Relaxed structures from a DFT study of the ligand transfer F* + Hhfac → hfac* + HF, which hands hfac to a top Al atom (originally bonded to 2 O and 2 F) on amorphous Al2O3 with 7.2 F per nm²

They can include metastable forms and reference structures, such as a clean host or a free molecule. Learned potentials proposed many of the starting structures, and made any amorphous part.

A slab (Al36C5F14H8O55), relaxed in r2SCAN+rVV10 with the first 52 atoms held:
118
Lattice="10.3634 0 0 -0.0736 10.699 0 0 0 30" pbc="T T F"
H 0.559 4.656 6
H 9.607 0.713 6.199
H 5.632 10.403 6.731
O 0.467 5.129 6.829
O 9.748 10.666 6.761
H 9.216 6.821 7.071
O 5.081 10.394 7.52
H 5.85 3.325 7.611
H 1.074 0.032 7.696
O 8.667 6.339 7.703
O 9.895 2.857 7.856
O 7.309 9.059 7.923
O 7.394 1.112 8.008
O 5.21 2.731 8.013
O 2.407 3.369 8.13
Al 9.449 4.684 8.081
Al 1.776 5.05 8.104
O 2.843 6.349 8.106
Al 8.641 10.293 8.097
O 1.708 0.529 8.281
Al 1.059 2.227 8.485
Al 5.694 1.061 8.626
O 7.882 4.029 8.639
O 9.609 8.793 8.656
Al 8.473 2.212 8.85
Al 5.698 9.097 8.78
Al 8.071 7.672 8.858
O 3.776 9.044 9.201
Al 3.864 3.176 9.336
O 0.419 4.942 9.326
O 9.387 0.712 9.424
Al 3.141 7.388 9.432
O 4.031 1.361 9.509
O 6.329 7.542 9.528
Al 2.936 10.63 9.5
O 5.972 10.427 9.972
Al 6.879 4.149 10.114
O 0.801 2.328 10.245
O 5.134 4.168 10.174
Al 10.305 8.272 10.16
O 1.593 7.613 10.329
O 9.011 7.104 10.36
O 7.605 2.534 10.503
O 2.728 4.054 10.619
Al 0.226 0.58 10.739
O 4.096 6.629 10.674
Al 0.954 4.024 10.781
O 1.936 10.629 10.955
O 7.274 5.504 11.122
Al 5.875 6.843 11.183
O 9.971 9.604 11.252
Al 4.009 4.947 11.604
Al 5.92 10.114 11.644
Al 8.882 5.888 11.698
O 10.038 4.488 11.904
Al 1.997 7.352 12.039
Al 8.095 1.866 12.082
O 9.798 1.281 12.246
O 6.335 8.446 12.192
O 2.382 5.759 12.43
O 6.964 0.579 12.546
O 5.287 5.866 12.572
O 4.443 10.58 12.556
O 0.345 7.528 12.723
Al 2.6 10.464 12.686
Al 10.054 9.197 12.94
O 2.838 8.56 13.059
O 2.344 1.537 13.247
O 8.021 3.184 13.234
O 3.718 3.952 13.179
O 8.722 5.902 13.507
Al 0.589 1.277 13.649
O 0.945 10.243 13.562
Al 9.588 4.185 13.765
Al 5.542 0.529 13.91
Al 7.037 8.512 13.882
O 8.76 8.649 13.919
Al 2.44 4.953 14.035
O 5.48 2.27 14.096
Al 3.652 2.45 14.09
Al 5.232 5.896 14.283
Al 10.137 6.79 14.3
O 0.694 5.228 14.393
O -0.016 2.641 14.54
Al 6.921 3.153 14.639
Al 2.854 7.901 14.711
O 3.538 6.271 14.803
O 6.501 7.102 14.76
O 6.503 10.034 14.771
F 4.001 0.7 14.938
O 6.196 4.685 15.102
F 9.494 0.239 15.21
F 1.169 7.729 15.177
F 2.737 3.461 15.268
O 8.635 4.249 15.462
Al 7.65 5.788 15.465
O 7.661 1.878 15.73
Al 7.864 0.116 15.758
F 9.144 6.819 15.788
F 3.607 8.894 15.824
Al 9.284 2.687 15.977
H 4.779 8.569 16.89
F 7.757 10.045 17.227
O 7.254 5.982 17.269
O 5.451 7.954 17.284
F 9.941 2.367 17.448
F 5.056 10.463 18.076
F 9.746 5.536 18.349
C 7.58 6.467 18.372
C 6.041 8.345 18.36
C 7.036 7.614 18.965
C 5.504 9.618 19.012
C 8.671 5.681 19.125
F 8.2 4.466 19.428
F 4.459 9.284 19.792
F 6.408 10.228 19.764
H 7.448 7.974 19.893
F 9.046 6.282 20.26

A slab (Al36C5F14H8O55), relaxed in r2SCAN+rVV10 with the first 52 atoms held:
118
Lattice="10.3634 0 0 -0.0736 10.699 0 0 0 30" pbc="T T F"
H 0.559 4.656 6
H 9.607 0.713 6.199
H 5.632 10.403 6.731
O 0.467 5.129 6.829
O 9.748 10.666 6.761
H 9.216 6.821 7.071
O 5.081 10.394 7.52
H 5.85 3.325 7.611
H 1.074 0.032 7.696
O 8.667 6.339 7.703
O 9.895 2.857 7.856
O 7.309 9.059 7.923
O 7.394 1.112 8.008
O 5.21 2.731 8.013
O 2.407 3.369 8.13
Al 9.449 4.684 8.081
Al 1.776 5.05 8.104
O 2.843 6.349 8.106
Al 8.641 10.293 8.097
O 1.708 0.529 8.281
Al 1.059 2.227 8.485
Al 5.694 1.061 8.626
O 7.882 4.029 8.639
O 9.609 8.793 8.656
Al 8.473 2.212 8.85
Al 5.698 9.097 8.78
Al 8.071 7.672 8.858
O 3.776 9.044 9.201
Al 3.864 3.176 9.336
O 0.419 4.942 9.326
O 9.387 0.712 9.424
Al 3.141 7.388 9.432
O 4.031 1.361 9.509
O 6.329 7.542 9.528
Al 2.936 10.63 9.5
O 5.972 10.427 9.972
Al 6.879 4.149 10.114
O 0.801 2.328 10.245
O 5.134 4.168 10.174
Al 10.305 8.272 10.16
O 1.593 7.613 10.329
O 9.011 7.104 10.36
O 7.605 2.534 10.503
O 2.728 4.054 10.619
Al 0.226 0.58 10.739
O 4.096 6.629 10.674
Al 0.954 4.024 10.781
O 1.936 10.629 10.955
O 7.274 5.504 11.122
Al 5.875 6.843 11.183
O 9.971 9.604 11.252
Al 4.009 4.947 11.604
Al 5.911 10.127 11.649
Al 8.881 5.898 11.707
O 10.038 4.503 11.908
Al 1.993 7.338 12.033
Al 8.099 1.862 12.082
O 9.798 1.275 12.248
O 6.324 8.453 12.194
O 2.385 5.747 12.43
O 6.962 0.583 12.55
O 5.292 5.868 12.571
O 4.441 10.583 12.578
O 0.326 7.504 12.711
Al 2.595 10.451 12.686
Al 10.048 9.183 12.933
O 2.843 8.541 13.024
O 8.04 3.181 13.242
O 3.727 3.934 13.171
O 2.327 1.518 13.267
O 8.714 5.902 13.539
O 0.955 10.207 13.547
Al 0.563 1.236 13.681
Al 9.614 4.168 13.76
Al 5.529 0.523 13.942
Al 7.021 8.537 13.88
O 8.742 8.67 13.912
Al 2.457 4.938 14.034
O 5.491 2.267 14.115
Al 3.646 2.434 14.094
Al 5.235 5.891 14.277
Al 10.189 6.775 14.307
O 0.711 5.215 14.389
O 0.012 2.656 14.536
Al 6.937 3.137 14.641
Al 2.907 7.904 14.689
O 3.55 6.248 14.798
O 6.483 7.13 14.781
O 6.531 10.056 14.785
F 9.541 0.298 15.038
F 3.994 0.731 14.96
O 6.242 4.696 15.065
F 1.21 7.718 15.154
F 2.748 3.467 15.269
Al 7.708 5.799 15.35
O 8.673 4.265 15.482
Al 7.942 0.123 15.7
O 7.712 1.882 15.737
F 3.738 8.894 15.701
F 9.183 6.84 15.776
Al 9.327 2.71 15.982
H 6.089 7.643 16.935
F 8.056 10.036 17.148
O 7.193 6.175 17.162
F 10.026 2.325 17.417
O 5.819 8.417 17.484
F 9.828 5.391 18.14
C 7.704 6.41 18.29
C 6.502 8.474 18.574
F 5.793 0.005 18.684
F 8.143 4.146 18.708
C 8.688 5.36 18.833
C 7.4 7.538 19.048
C 6.138 9.69 19.425
H 7.876 7.701 20.001
F 8.971 5.569 20.122
F 7.177 10.081 20.162
F 5.144 9.335 20.26

A slab (Al36C5F14H8O55), relaxed in r2SCAN+rVV10 with the first 52 atoms held:
118
Lattice="10.3634 0 0 -0.0736 10.699 0 0 0 30" pbc="T T F"
H 0.559 4.656 6
H 9.607 0.713 6.199
H 5.632 10.403 6.731
O 0.467 5.129 6.829
O 9.748 10.666 6.761
H 9.216 6.821 7.071
O 5.081 10.394 7.52
H 5.85 3.325 7.611
H 1.074 0.032 7.696
O 8.667 6.339 7.703
O 9.895 2.857 7.856
O 7.309 9.059 7.923
O 7.394 1.112 8.008
O 5.21 2.731 8.013
O 2.407 3.369 8.13
Al 9.449 4.684 8.081
Al 1.776 5.05 8.104
O 2.843 6.349 8.106
Al 8.641 10.293 8.097
O 1.708 0.529 8.281
Al 1.059 2.227 8.485
Al 5.694 1.061 8.626
O 7.882 4.029 8.639
O 9.609 8.793 8.656
Al 8.473 2.212 8.85
Al 5.698 9.097 8.78
Al 8.071 7.672 8.858
O 3.776 9.044 9.201
Al 3.864 3.176 9.336
O 0.419 4.942 9.326
O 9.387 0.712 9.424
Al 3.141 7.388 9.432
O 4.031 1.361 9.509
O 6.329 7.542 9.528
Al 2.936 10.63 9.5
O 5.972 10.427 9.972
Al 6.879 4.149 10.114
O 0.801 2.328 10.245
O 5.134 4.168 10.174
Al 10.305 8.272 10.16
O 1.593 7.613 10.329
O 9.011 7.104 10.36
O 7.605 2.534 10.503
O 2.728 4.054 10.619
Al 0.226 0.58 10.739
O 4.096 6.629 10.674
Al 0.954 4.024 10.781
O 1.936 10.629 10.955
O 7.274 5.504 11.122
Al 5.875 6.843 11.183
O 9.971 9.604 11.252
Al 4.009 4.947 11.604
Al 5.914 10.118 11.648
Al 8.88 5.897 11.708
O 10.038 4.499 11.908
Al 1.989 7.341 12.03
Al 8.095 1.86 12.081
O 9.8 1.282 12.243
O 6.325 8.447 12.199
O 2.385 5.753 12.431
O 6.965 0.575 12.545
O 5.295 5.868 12.575
O 4.443 10.579 12.574
O 0.326 7.509 12.707
Al 2.599 10.448 12.684
Al 10.045 9.19 12.939
O 2.827 8.552 13.018
O 2.346 1.529 13.237
O 8.035 3.181 13.235
O 3.726 3.946 13.173
O 8.715 5.896 13.539
Al 0.599 1.268 13.638
O 0.938 10.233 13.562
Al 9.605 4.162 13.764
Al 5.537 0.532 13.927
Al 7.023 8.534 13.891
O 8.746 8.649 13.911
Al 2.457 4.946 14.036
O 5.495 2.28 14.077
Al 3.656 2.443 14.086
Al 5.241 5.898 14.282
Al 10.185 6.773 14.296
O 0.707 5.205 14.385
O -0.006 2.624 14.537
Al 6.929 3.149 14.637
Al 2.898 7.915 14.685
O 3.552 6.264 14.798
O 6.496 7.122 14.795
O 6.511 10.051 14.781
F 3.999 0.763 14.953
O 6.232 4.702 15.096
F 1.204 7.713 15.145
F 9.479 0.235 15.235
F 2.745 3.466 15.262
Al 7.714 5.79 15.379
O 8.66 4.236 15.465
O 7.655 1.886 15.741
F 3.7 8.95 15.669
Al 7.852 0.124 15.789
F 9.203 6.816 15.782
Al 9.295 2.66 15.971
H 5.907 7.423 17.035
O 7.259 6.203 17.223
F 7.757 10.073 17.269
F 9.958 2.301 17.43
O 5.491 8.151 17.553
F 9.493 4.977 18.071
C 7.823 6.662 18.255
F 10.144 6.994 18.527
C 6.196 8.397 18.606
F 5.193 10.531 18.625
C 9.178 6.088 18.717
C 7.305 7.702 19.028
C 5.624 9.558 19.414
H 7.83 8.031 19.91
F 9.12 5.817 20.031
F 4.582 9.101 20.132
F 6.53 10.047 20.26

A slab (Al36C5F13H7O55), relaxed in r2SCAN+rVV10 with the first 52 atoms held:
116
Lattice="10.3634 0 0 -0.0736 10.699 0 0 0 30" pbc="T T F"
H 0.559 4.656 6
H 9.607 0.713 6.199
H 5.632 10.403 6.731
O 0.467 5.129 6.829
O 9.748 10.666 6.761
H 9.216 6.821 7.071
O 5.081 10.394 7.52
H 5.85 3.325 7.611
H 1.074 0.032 7.696
O 8.667 6.339 7.703
O 9.895 2.857 7.856
O 7.309 9.059 7.923
O 7.394 1.112 8.008
O 5.21 2.731 8.013
O 2.407 3.369 8.13
Al 9.449 4.684 8.081
Al 1.776 5.05 8.104
O 2.843 6.349 8.106
Al 8.641 10.293 8.097
O 1.708 0.529 8.281
Al 1.059 2.227 8.485
Al 5.694 1.061 8.626
O 7.882 4.029 8.639
O 9.609 8.793 8.656
Al 8.473 2.212 8.85
Al 5.698 9.097 8.78
Al 8.071 7.672 8.858
O 3.776 9.044 9.201
Al 3.864 3.176 9.336
O 0.419 4.942 9.326
O 9.387 0.712 9.424
Al 3.141 7.388 9.432
O 4.031 1.361 9.509
O 6.329 7.542 9.528
Al 2.936 10.63 9.5
O 5.972 10.427 9.972
Al 6.879 4.149 10.114
O 0.801 2.328 10.245
O 5.134 4.168 10.174
Al 10.305 8.272 10.16
O 1.593 7.613 10.329
O 9.011 7.104 10.36
O 7.605 2.534 10.503
O 2.728 4.054 10.619
Al 0.226 0.58 10.739
O 4.096 6.629 10.674
Al 0.954 4.024 10.781
O 1.936 10.629 10.955
O 7.274 5.504 11.122
Al 5.875 6.843 11.183
O 9.971 9.604 11.252
Al 4.009 4.947 11.604
Al 5.9 10.124 11.639
Al 8.882 5.882 11.711
O 10.033 4.474 11.912
Al 1.998 7.362 12.044
Al 8.083 1.866 12.085
O 9.794 1.298 12.233
O 6.295 8.455 12.176
O 2.383 5.768 12.437
O 6.941 0.592 12.54
O 4.428 10.603 12.543
O 5.296 5.855 12.564
O 0.337 7.53 12.749
Al 2.597 10.463 12.689
Al 10.037 9.206 12.95
O 2.83 8.576 13.056
O 2.346 1.564 13.191
O 3.73 3.938 13.158
O 8.019 3.167 13.261
O 8.752 5.884 13.541
Al 0.625 1.31 13.59
O 0.915 10.271 13.587
Al 9.582 4.127 13.791
Al 5.525 0.551 13.897
Al 6.996 8.556 13.861
O 8.69 8.787 13.884
Al 2.484 4.939 14.03
O 5.484 2.284 14.134
Al 3.655 2.446 14.082
Al 5.267 5.899 14.274
Al 10.258 6.701 14.303
O 0.729 5.125 14.383
O 10.304 2.543 14.587
Al 6.932 3.15 14.689
O 6.516 7.121 14.719
Al 2.945 7.908 14.717
O 3.575 6.251 14.783
O 6.437 10.051 14.764
F 3.946 0.727 14.892
O 6.241 4.714 15.115
F 1.259 7.657 15.163
F 2.758 3.453 15.261
Al 7.725 5.833 15.402
O 8.639 4.213 15.496
F 9.263 6.81 15.746
F 9.421 0.064 15.755
O 7.641 1.825 15.766
F 3.763 8.881 15.763
Al 7.735 0.04 15.873
Al 9.262 2.619 16.035
O 7.308 6.423 17.14
O 7.363 9.522 17.187
F 5.578 0.657 17.353
F 9.883 2.421 17.541
F 4.401 5.39 17.646
C 6.351 6.697 17.886
C 6.328 9.211 17.865
F 6.199 4.36 18.286
C 5.889 7.965 18.275
C 5.501 10.422 18.332
C 5.515 5.496 18.392
F 4.243 10.136 18.63
H 5.011 7.968 18.905
F 6.154 0.273 19.408
F 5.142 5.651 19.668

A slab (Al36C5F13H7O55), relaxed in r2SCAN+rVV10 with the first 52 atoms held:
116
Lattice="10.3634 0 0 -0.0736 10.699 0 0 0 30" pbc="T T F"
H 0.559 4.656 6
H 9.607 0.713 6.199
H 5.632 10.403 6.731
O 0.467 5.129 6.829
O 9.748 10.666 6.761
H 9.216 6.821 7.071
O 5.081 10.394 7.52
H 5.85 3.325 7.611
H 1.074 0.032 7.696
O 8.667 6.339 7.703
O 9.895 2.857 7.856
O 7.309 9.059 7.923
O 7.394 1.112 8.008
O 5.21 2.731 8.013
O 2.407 3.369 8.13
Al 9.449 4.684 8.081
Al 1.776 5.05 8.104
O 2.843 6.349 8.106
Al 8.641 10.293 8.097
O 1.708 0.529 8.281
Al 1.059 2.227 8.485
Al 5.694 1.061 8.626
O 7.882 4.029 8.639
O 9.609 8.793 8.656
Al 8.473 2.212 8.85
Al 5.698 9.097 8.78
Al 8.071 7.672 8.858
O 3.776 9.044 9.201
Al 3.864 3.176 9.336
O 0.419 4.942 9.326
O 9.387 0.712 9.424
Al 3.141 7.388 9.432
O 4.031 1.361 9.509
O 6.329 7.542 9.528
Al 2.936 10.63 9.5
O 5.972 10.427 9.972
Al 6.879 4.149 10.114
O 0.801 2.328 10.245
O 5.134 4.168 10.174
Al 10.305 8.272 10.16
O 1.593 7.613 10.329
O 9.011 7.104 10.36
O 7.605 2.534 10.503
O 2.728 4.054 10.619
Al 0.226 0.58 10.739
O 4.096 6.629 10.674
Al 0.954 4.024 10.781
O 1.936 10.629 10.955
O 7.274 5.504 11.122
Al 5.875 6.843 11.183
O 9.971 9.604 11.252
Al 4.009 4.947 11.604
Al 5.919 10.099 11.643
Al 8.886 5.876 11.697
O 10.041 4.481 11.918
Al 1.985 7.36 12.043
Al 8.088 1.851 12.073
O 9.804 1.297 12.224
O 6.342 8.444 12.204
O 2.368 5.77 12.43
O 6.978 0.553 12.537
O 5.286 5.877 12.576
O 4.447 10.572 12.555
O 0.324 7.517 12.728
Al 2.612 10.457 12.685
Al 10.045 9.2 12.947
O 2.801 8.577 13.064
O 2.365 1.549 13.182
O 8.021 3.178 13.205
O 3.7 3.966 13.16
O 8.709 5.891 13.523
Al 0.64 1.315 13.572
O 0.906 10.274 13.601
Al 9.591 4.097 13.801
Al 5.563 0.558 13.892
Al 7.039 8.579 13.914
O 8.76 8.699 13.942
O 5.472 2.307 13.972
Al 2.445 4.954 14.03
Al 3.663 2.458 14.055
Al 5.22 5.947 14.285
Al 10.185 6.751 14.308
O 0.688 5.167 14.384
O 10.292 2.515 14.581
Al 6.896 3.161 14.607
Al 2.868 7.933 14.735
O 3.529 6.286 14.799
O 6.521 7.129 14.764
O 6.45 10.051 14.798
F 4.002 0.773 14.91
O 6.204 4.723 15.056
F 2.733 3.454 15.24
Al 7.726 5.758 15.184
F 1.173 7.691 15.177
O 8.601 4.168 15.423
O 7.48 1.883 15.701
F 9.146 6.745 15.77
F 3.623 8.936 15.799
Al 9.173 2.475 16.004
Al 7.491 0.116 16.14
F 9.248 0.406 16.078
O 7.786 9.181 17.026
O 6.07 0.404 17.312
F 7.179 6.145 17.294
F 9.73 2.622 17.55
F 3.454 0.866 17.696
C 6.978 8.515 17.735
C 5.319 10.224 17.914
C 7.494 7.148 18.225
C 5.717 8.911 18.151
F 8.794 7.135 18.395
C 4.077 0.033 18.519
H 5.087 8.249 18.721
F 3.18 9.723 18.821
F 6.894 6.761 19.343
F 4.358 0.694 19.657

A slab (Al36C5F13H7O55), relaxed in r2SCAN+rVV10 with the first 52 atoms held:
116
Lattice="10.3634 0 0 -0.0736 10.699 0 0 0 30" pbc="T T F"
H 0.559 4.656 6
H 9.607 0.713 6.199
H 5.632 10.403 6.731
O 0.467 5.129 6.829
O 9.748 10.666 6.761
H 9.216 6.821 7.071
O 5.081 10.394 7.52
H 5.85 3.325 7.611
H 1.074 0.032 7.696
O 8.667 6.339 7.703
O 9.895 2.857 7.856
O 7.309 9.059 7.923
O 7.394 1.112 8.008
O 5.21 2.731 8.013
O 2.407 3.369 8.13
Al 9.449 4.684 8.081
Al 1.776 5.05 8.104
O 2.843 6.349 8.106
Al 8.641 10.293 8.097
O 1.708 0.529 8.281
Al 1.059 2.227 8.485
Al 5.694 1.061 8.626
O 7.882 4.029 8.639
O 9.609 8.793 8.656
Al 8.473 2.212 8.85
Al 5.698 9.097 8.78
Al 8.071 7.672 8.858
O 3.776 9.044 9.201
Al 3.864 3.176 9.336
O 0.419 4.942 9.326
O 9.387 0.712 9.424
Al 3.141 7.388 9.432
O 4.031 1.361 9.509
O 6.329 7.542 9.528
Al 2.936 10.63 9.5
O 5.972 10.427 9.972
Al 6.879 4.149 10.114
O 0.801 2.328 10.245
O 5.134 4.168 10.174
Al 10.305 8.272 10.16
O 1.593 7.613 10.329
O 9.011 7.104 10.36
O 7.605 2.534 10.503
O 2.728 4.054 10.619
Al 0.226 0.58 10.739
O 4.096 6.629 10.674
Al 0.954 4.024 10.781
O 1.936 10.629 10.955
O 7.274 5.504 11.122
Al 5.875 6.843 11.183
O 9.971 9.604 11.252
Al 4.009 4.947 11.604
Al 5.918 10.1 11.643
Al 8.886 5.876 11.697
O 10.041 4.481 11.918
Al 1.985 7.361 12.043
Al 8.087 1.851 12.073
O 9.803 1.297 12.224
O 6.341 8.445 12.204
O 2.369 5.772 12.431
O 6.976 0.553 12.538
O 5.286 5.877 12.575
O 4.446 10.573 12.555
O 0.324 7.519 12.73
Al 2.611 10.458 12.684
Al 10.045 9.202 12.948
O 2.802 8.578 13.065
O 2.363 1.553 13.175
O 8.02 3.178 13.206
O 3.701 3.967 13.16
O 8.711 5.891 13.523
Al 0.64 1.316 13.57
O 0.907 10.276 13.601
Al 9.591 4.096 13.801
Al 5.561 0.558 13.893
Al 7.037 8.581 13.914
O 8.757 8.707 13.941
O 5.47 2.306 13.976
Al 2.447 4.955 14.03
Al 3.661 2.458 14.054
Al 5.222 5.948 14.284
Al 10.189 6.749 14.308
O 0.69 5.165 14.384
O 10.293 2.515 14.581
Al 6.896 3.16 14.607
Al 2.87 7.934 14.736
O 3.531 6.286 14.799
O 6.523 7.129 14.763
O 6.448 10.052 14.801
F 3.995 0.772 14.909
O 6.206 4.724 15.056
F 2.733 3.452 15.24
Al 7.727 5.758 15.185
F 1.176 7.689 15.177
O 8.603 4.169 15.423
O 7.481 1.883 15.7
F 9.149 6.747 15.767
F 3.625 8.934 15.802
Al 9.174 2.476 16.004
Al 7.494 0.116 16.139
F 9.251 0.408 16.081
O 7.791 9.178 17.021
O 6.082 0.404 17.321
F 7.185 6.143 17.287
F 9.732 2.625 17.55
F 3.488 0.9 17.745
C 6.985 8.512 17.734
C 5.333 10.226 17.926
C 7.501 7.144 18.22
C 5.728 8.911 18.158
F 8.801 7.13 18.389
C 4.099 0.039 18.547
H 5.1 8.25 18.732
F 3.189 9.734 18.826
F 6.903 6.755 19.338
F 4.392 0.669 19.7

A slab (Al36C5F13H7O55), relaxed in r2SCAN+rVV10 with the first 52 atoms held:
116
Lattice="10.3634 0 0 -0.0736 10.699 0 0 0 30" pbc="T T F"
H 0.559 4.656 6
H 9.607 0.713 6.199
H 5.632 10.403 6.731
O 0.467 5.129 6.829
O 9.748 10.666 6.761
H 9.216 6.821 7.071
O 5.081 10.394 7.52
H 5.85 3.325 7.611
H 1.074 0.032 7.696
O 8.667 6.339 7.703
O 9.895 2.857 7.856
O 7.309 9.059 7.923
O 7.394 1.112 8.008
O 5.21 2.731 8.013
O 2.407 3.369 8.13
Al 9.449 4.684 8.081
Al 1.776 5.05 8.104
O 2.843 6.349 8.106
Al 8.641 10.293 8.097
O 1.708 0.529 8.281
Al 1.059 2.227 8.485
Al 5.694 1.061 8.626
O 7.882 4.029 8.639
O 9.609 8.793 8.656
Al 8.473 2.212 8.85
Al 5.698 9.097 8.78
Al 8.071 7.672 8.858
O 3.776 9.044 9.201
Al 3.864 3.176 9.336
O 0.419 4.942 9.326
O 9.387 0.712 9.424
Al 3.141 7.388 9.432
O 4.031 1.361 9.509
O 6.329 7.542 9.528
Al 2.936 10.63 9.5
O 5.972 10.427 9.972
Al 6.879 4.149 10.114
O 0.801 2.328 10.245
O 5.134 4.168 10.174
Al 10.305 8.272 10.16
O 1.593 7.613 10.329
O 9.011 7.104 10.36
O 7.605 2.534 10.503
O 2.728 4.054 10.619
Al 0.226 0.58 10.739
O 4.096 6.629 10.674
Al 0.954 4.024 10.781
O 1.936 10.629 10.955
O 7.274 5.504 11.122
Al 5.875 6.843 11.183
O 9.971 9.604 11.252
Al 4.009 4.947 11.604
Al 5.91 10.105 11.644
Al 8.886 5.878 11.695
O 10.041 4.482 11.916
Al 1.984 7.358 12.041
Al 8.086 1.853 12.077
O 9.802 1.299 12.225
O 6.321 8.448 12.207
O 2.371 5.768 12.431
O 6.965 0.562 12.54
O 5.288 5.868 12.574
O 4.437 10.585 12.553
O 0.324 7.517 12.733
Al 2.605 10.456 12.685
Al 10.033 9.199 12.948
O 2.804 8.574 13.056
O 2.357 1.55 13.186
O 8.027 3.188 13.206
O 3.706 3.956 13.159
O 8.72 5.888 13.521
Al 0.635 1.308 13.576
O 0.901 10.269 13.6
Al 9.597 4.097 13.789
Al 5.55 0.558 13.894
Al 7.015 8.591 13.922
O 8.73 8.712 13.918
O 5.472 2.303 14.013
Al 2.455 4.946 14.028
Al 3.657 2.453 14.067
Al 5.227 5.926 14.285
Al 10.208 6.737 14.309
O 0.697 5.15 14.379
O 10.294 2.505 14.593
Al 6.912 3.143 14.613
Al 2.884 7.92 14.721
O 3.536 6.271 14.792
O 6.516 7.122 14.756
O 6.41 10.056 14.809
F 3.982 0.772 14.917
O 6.233 4.716 15.059
F 2.736 3.456 15.247
Al 7.74 5.778 15.167
F 1.193 7.675 15.172
O 8.628 4.197 15.439
O 7.581 1.848 15.65
F 9.168 6.757 15.759
F 3.652 8.923 15.77
Al 9.191 2.552 16.015
Al 7.448 0.08 16.186
F 9.162 0.111 16.227
O 7.337 9.008 17.021
F 7.325 6.336 17.345
O 6.187 0.631 17.414
F 5.161 6.525 17.424
F 9.793 2.553 17.543
C 6.367 8.547 17.674
F 3.653 1.555 17.768
C 6.294 7.025 17.922
C 5.266 10.635 18.055
C 5.308 9.266 18.227
C 4.216 0.766 18.684
H 4.521 8.759 18.761
F 6.342 6.747 19.221
F 3.194 10.693 19.221
F 4.724 1.544 19.652

A slab (Al36C5F13H7O55), relaxed in r2SCAN+rVV10 with the first 52 atoms held:
116
Lattice="10.3634 0 0 -0.0736 10.699 0 0 0 30" pbc="T T F"
H 0.559 4.656 6
H 9.607 0.713 6.199
H 5.632 10.403 6.731
O 0.467 5.129 6.829
O 9.748 10.666 6.761
H 9.216 6.821 7.071
O 5.081 10.394 7.52
H 5.85 3.325 7.611
H 1.074 0.032 7.696
O 8.667 6.339 7.703
O 9.895 2.857 7.856
O 7.309 9.059 7.923
O 7.394 1.112 8.008
O 5.21 2.731 8.013
O 2.407 3.369 8.13
Al 9.449 4.684 8.081
Al 1.776 5.05 8.104
O 2.843 6.349 8.106
Al 8.641 10.293 8.097
O 1.708 0.529 8.281
Al 1.059 2.227 8.485
Al 5.694 1.061 8.626
O 7.882 4.029 8.639
O 9.609 8.793 8.656
Al 8.473 2.212 8.85
Al 5.698 9.097 8.78
Al 8.071 7.672 8.858
O 3.776 9.044 9.201
Al 3.864 3.176 9.336
O 0.419 4.942 9.326
O 9.387 0.712 9.424
Al 3.141 7.388 9.432
O 4.031 1.361 9.509
O 6.329 7.542 9.528
Al 2.936 10.63 9.5
O 5.972 10.427 9.972
Al 6.879 4.149 10.114
O 0.801 2.328 10.245
O 5.134 4.168 10.174
Al 10.305 8.272 10.16
O 1.593 7.613 10.329
O 9.011 7.104 10.36
O 7.605 2.534 10.503
O 2.728 4.054 10.619
Al 0.226 0.58 10.739
O 4.096 6.629 10.674
Al 0.954 4.024 10.781
O 1.936 10.629 10.955
O 7.274 5.504 11.122
Al 5.875 6.843 11.183
O 9.971 9.604 11.252
Al 4.009 4.947 11.604
Al 5.91 10.105 11.644
Al 8.886 5.879 11.695
O 10.042 4.482 11.915
Al 1.983 7.357 12.04
Al 8.087 1.853 12.077
O 9.803 1.3 12.226
O 6.322 8.448 12.207
O 2.371 5.768 12.431
O 6.967 0.562 12.54
O 5.288 5.869 12.575
O 4.438 10.584 12.557
O 0.323 7.516 12.731
Al 2.606 10.455 12.685
Al 10.033 9.199 12.948
O 2.803 8.574 13.052
O 2.359 1.548 13.189
O 8.027 3.189 13.205
O 3.706 3.956 13.16
O 8.718 5.889 13.521
Al 0.637 1.308 13.576
O 0.901 10.268 13.599
Al 9.598 4.097 13.789
Al 5.554 0.559 13.896
Al 7.017 8.589 13.922
O 8.733 8.707 13.919
O 5.474 2.304 14.01
Al 2.454 4.947 14.028
Al 3.659 2.454 14.069
Al 5.227 5.926 14.285
Al 10.205 6.739 14.308
O 0.696 5.152 14.378
O 10.296 2.507 14.592
Al 6.913 3.144 14.613
Al 2.88 7.92 14.717
O 3.536 6.272 14.792
O 6.515 7.122 14.76
O 6.414 10.055 14.808
F 3.987 0.778 14.926
O 6.233 4.717 15.06
F 2.734 3.458 15.245
Al 7.74 5.778 15.17
F 1.191 7.676 15.17
O 8.628 4.196 15.437
O 7.583 1.847 15.646
F 9.169 6.756 15.758
F 3.642 8.932 15.761
Al 9.192 2.55 16.014
Al 7.455 0.079 16.184
F 9.17 0.12 16.219
O 7.353 9.018 17.032
F 7.34 6.34 17.35
O 6.17 0.63 17.388
F 9.786 2.557 17.546
F 5.18 6.495 17.508
C 6.363 8.548 17.651
F 3.786 1.732 17.775
C 6.322 7.033 17.944
C 5.223 10.625 17.979
C 5.27 9.254 18.146
C 4.138 0.731 18.579
H 4.459 8.737 18.634
F 2.995 10.661 18.8
F 6.425 6.802 19.248
F 4.527 1.255 19.754
